Relaxed surfaces of Sr2CuTeO6 (I4/m)

Miller indices refer to the conventional cell with roughly a = 5.4 Å, c = 8.5 Å. A slab's termination, or an adsorbate's site, needn't be the most stable one. Unless it was free, the lattice is the bulk crystal's, which may come from another functional.

A (001) slab (6 Cu, 36 O, 12 Sr and 6 Te atoms, net moment 6 μB), relaxed in r2SCAN+rVV10:
60
Lattice="5.4018 0 0 0 10.8037 0 0 0 28.1436" pbc="T T F"
O 2.878 2.885 7.872
O 2.881 8.287 7.873
Sr 2.736 0.063 8.079
Sr 2.739 5.464 8.08
O 1.208 1.507 9.478
O 1.209 6.908 9.476
Te 2.67 2.749 9.742
Te 2.67 8.151 9.742
O 1.512 4.303 9.815
O 1.512 9.705 9.813
Cu 5.393 0.054 9.874
O 3.853 1.207 9.896
Cu 5.394 5.456 9.874
O 3.854 6.61 9.898
O 4.111 4.006 10.082
O 4.11 9.408 10.084
O 2.498 2.62 11.658
O 2.496 8.021 11.657
Sr 2.704 0.012 11.914
Sr 5.35 2.738 11.895
Sr 2.704 5.414 11.914
Sr 5.349 8.14 11.896
O 0.124 0.095 12.135
O 0.125 5.497 12.135
O 3.826 4.31 13.866
O 3.827 9.711 13.865
O 4.339 1.601 14.031
Cu 2.716 2.697 14.04
O 1.093 3.794 14.049
Te 0.015 5.398 14.04
O 4.339 7.003 14.031
Cu 2.716 8.099 14.04
O 1.093 9.196 14.049
Te 0.015 10.8 14.04
O 1.605 1.085 14.214
O 1.605 6.487 14.215
O 5.307 5.299 15.945
O 5.307 10.701 15.944
Sr 0.082 2.656 16.185
Sr 2.727 5.383 16.165
Sr 0.082 8.058 16.184
Sr 2.727 10.785 16.165
O 2.933 2.775 16.422
O 2.935 8.177 16.422
O 1.321 1.388 17.997
O 1.321 6.79 17.995
O 1.579 4.188 18.184
Cu 0.038 5.341 18.205
O 1.578 9.589 18.182
Cu 0.037 10.742 18.205
O 3.919 1.092 18.265
Te 2.761 2.646 18.338
O 3.92 6.494 18.267
Te 2.761 8.047 18.338
O 4.224 3.888 18.601
O 4.222 9.29 18.604
Sr 2.695 5.332 20
Sr 2.692 10.735 20
O 2.553 2.51 20.207
O 2.551 7.911 20.207

A (001) slab (10 Cu, 60 O, 20 Sr and 10 Te atoms, net moment 10 μB), relaxed in r2SCAN+rVV10 with the first 28 atoms held:
100
Lattice="5.4018 0 0 0 10.8037 0 0 0 36.6394" pbc="T T F"
O 0 0 15.984
O 0 5.402 15.984
Sr 2.701 0 16.196
Sr 0 2.701 16.196
Sr 2.701 5.402 16.196
Sr 0 8.103 16.196
O 2.701 2.701 16.407
O 2.701 8.103 16.407
Cu 0 0 18.32
O 3.763 1.089 18.32
O 1.089 1.638 18.32
Te 2.701 2.701 18.32
O 4.313 3.763 18.32
O 1.638 4.313 18.32
Cu 0 5.402 18.32
O 3.763 6.491 18.32
O 1.089 7.04 18.32
Te 2.701 8.103 18.32
O 4.313 9.165 18.32
O 1.638 9.715 18.32
O 2.701 2.701 20.232
O 2.701 8.103 20.232
Sr 2.701 0 20.444
Sr 0 2.701 20.444
Sr 2.701 5.402 20.444
Sr 0 8.103 20.444
O 0 0 20.655
O 0 5.402 20.655
O 2.82 2.856 7.899
O 2.821 8.259 7.899
Sr 2.695 0.048 8.116
Sr 2.696 5.449 8.116
O 1.192 1.505 9.583
O 1.193 6.907 9.58
Te 2.671 2.736 9.776
Te 2.671 8.138 9.776
Cu 5.383 0.037 9.904
O 3.838 1.183 9.906
O 1.512 4.292 9.878
Cu 5.383 5.439 9.903
O 3.838 6.585 9.906
O 1.511 9.694 9.877
O 4.123 3.981 10.059
O 4.122 9.383 10.062
O 2.548 2.63 11.699
O 2.547 8.031 11.698
Sr 5.37 2.722 11.899
Sr 5.369 8.123 11.9
Sr 2.704 5.398 11.961
Sr 2.704 10.8 11.961
O 0.044 0.059 12.16
O 0.043 5.46 12.16
O 3.801 4.344 14.033
O 3.801 9.746 14.032
Te 0.012 0.017 14.07
O 1.628 1.07 14.123
O 4.343 1.628 14.062
Cu 2.699 2.708 14.056
O 1.064 3.797 14.056
Te 0.012 5.418 14.07
O 1.628 6.472 14.123
O 4.343 7.03 14.062
Cu 2.699 8.11 14.056
O 1.064 9.199 14.056
O 3.774 4.332 22.516
O 3.774 9.733 22.516
O 1.601 1.058 22.607
O 4.338 1.605 22.583
Cu 2.703 2.694 22.583
O 1.059 3.774 22.577
Te 5.39 5.385 22.57
O 1.601 6.459 22.607
O 4.338 7.007 22.583
Cu 2.703 8.096 22.583
O 1.059 9.176 22.577
Te 5.39 10.787 22.57
O 5.358 5.343 24.48
O 5.358 10.745 24.48
Sr 2.698 0.004 24.679
Sr 0.033 2.68 24.739
Sr 2.698 5.405 24.678
Sr 0.032 8.082 24.74
O 2.855 2.773 24.941
O 2.854 8.174 24.941
O 1.279 1.421 26.578
O 1.279 6.823 26.58
O 1.564 4.218 26.733
Cu 0.019 5.364 26.736
O 1.564 9.62 26.734
Cu 0.019 10.767 26.735
O 3.891 1.11 26.762
O 3.89 6.511 26.762
Te 2.731 2.665 26.864
Te 2.731 8.067 26.863
O 4.209 3.897 27.059
O 4.21 9.298 27.056
Sr 2.706 5.355 28.523
Sr 2.707 10.756 28.523
O 2.58 2.545 28.74
O 2.582 7.948 28.74
